Relaxed structures: Cmcm BaPd(010) on P42/mnm GeO2(100)

2 cells of BaPd(010) on 3 of GeO2(100), with [001] along [010]; the film is strained by −1.9% and −4.6% in the plane and +5.0% along its normal. The learned potential PET-MAD placed the film on the substrate, for up to three pairs of terminations. DFT then relaxed up to 6 Å on each side of the interface, with the rest of the substrate held and the rest of the film rigid, and the same atoms of each slab alone.

The interface (8 Ba, 24 Ge, 48 O and 8 Pd atoms), relaxed in r2SCAN+rVV10:
88
Lattice="0 4.3996 0 -8.6258 0 0 0 0 43.2" pbc="T T F"
O -5.751 1.603 6.761
O -2.876 1.603 6.761
O -0.001 1.603 6.761
Ge -7.189 2.125 7.733
Ge -4.314 2.125 7.733
Ge -1.438 2.125 7.733
O -5.75 3.203 8.504
O -2.875 3.203 8.504
O 0 3.203 8.504
O -7.188 0.923 9.118
O -4.313 0.923 9.118
O -1.438 0.923 9.118
Ge -5.75 0.002 9.932
Ge -2.875 0.002 9.932
Ge 0 0.002 9.932
O -7.188 3.545 10.776
O -4.312 3.545 10.776
O -1.437 3.545 10.776
O -5.751 1.345 11.284
O -2.875 1.345 11.284
O 0 1.345 11.284
Ge -7.188 2.2 12.135
Ge -4.313 2.2 12.135
Ge -1.438 2.2 12.135
O -5.751 3.055 12.99
O -2.875 3.055 12.99
O 0 3.055 12.99
O -7.188 0.856 13.479
O -4.313 0.856 13.479
O -1.438 0.856 13.479
Ge -5.751 0 14.334
Ge -2.875 0 14.334
Ge 0 0 14.334
O -7.188 3.544 15.19
O -4.313 3.544 15.19
O -1.438 3.544 15.19
O -5.751 1.344 15.678
O -2.875 1.344 15.678
O 0 1.344 15.678
Ge -7.188 2.2 16.534
Ge -4.313 2.2 16.534
Ge -1.438 2.2 16.534
O -5.751 3.055 17.39
O -2.875 3.055 17.39
O 0 3.055 17.39
O -7.188 0.856 17.878
O -4.313 0.856 17.878
O -1.438 0.856 17.878
Ge -5.751 0 18.734
Ge -2.875 0 18.734
Ge 0 0 18.734
O -7.188 3.545 19.595
O -4.313 3.545 19.601
O -1.438 3.545 19.596
O -5.748 1.334 20.119
O -2.877 1.334 20.119
O 0 1.333 20.112
Ge -7.186 2.208 20.933
Ge -1.44 2.208 20.933
Ge -4.313 2.209 20.953
O -5.757 3.118 21.801
O -2.869 3.118 21.802
O 0 3.116 21.779
O -7.194 1.006 22.395
O -4.313 1.005 22.418
O -1.431 1.006 22.396
Ge 0.001 4.363 23.103
Ge -5.762 4.357 23.151
Ge -2.863 4.357 23.152
O -7.218 3.812 24.188
O -4.313 3.781 24.171
O -1.407 3.81 24.187
Ba -0.006 3.41 26.552
Ba -4.321 3.365 26.729
Pd -6.488 1.212 27.9
Pd -2.153 1.212 27.899
Pd -6.482 3.417 29.464
Pd -2.158 3.417 29.462
Ba -0.008 1.222 30.226
Ba -4.32 1.218 30.252
Ba -6.478 3.426 32.967
Ba -2.165 3.426 32.967
Pd -4.315 1.23 33.821
Pd -0.002 1.23 33.821
Pd -4.324 3.431 35.459
Pd -0.011 3.431 35.459
Ba -6.476 1.23 36.435
Ba -2.163 1.23 36.435

The strained slab of Cmcm BaPd(010) alone (8 Ba and 8 Pd atoms), relaxed in r2SCAN+rVV10:
16
Lattice="0 4.3996 0 -8.6258 0 0 0 0 23.04" pbc="T T F"
Ba -4.325 3.474 6.697
Ba -0.013 3.475 6.699
Pd -6.487 1.279 7.681
Pd -2.172 1.277 7.68
Pd -6.479 3.48 9.328
Pd -2.168 3.478 9.328
Ba -4.323 1.276 10.166
Ba -0.01 1.276 10.165
Ba -6.48 3.471 12.875
Ba -2.167 3.471 12.875
Pd -4.317 1.275 13.73
Pd -0.005 1.275 13.73
Pd -4.326 3.476 15.367
Pd -0.013 3.476 15.367
Ba -6.478 1.276 16.343
Ba -2.165 1.276 16.343
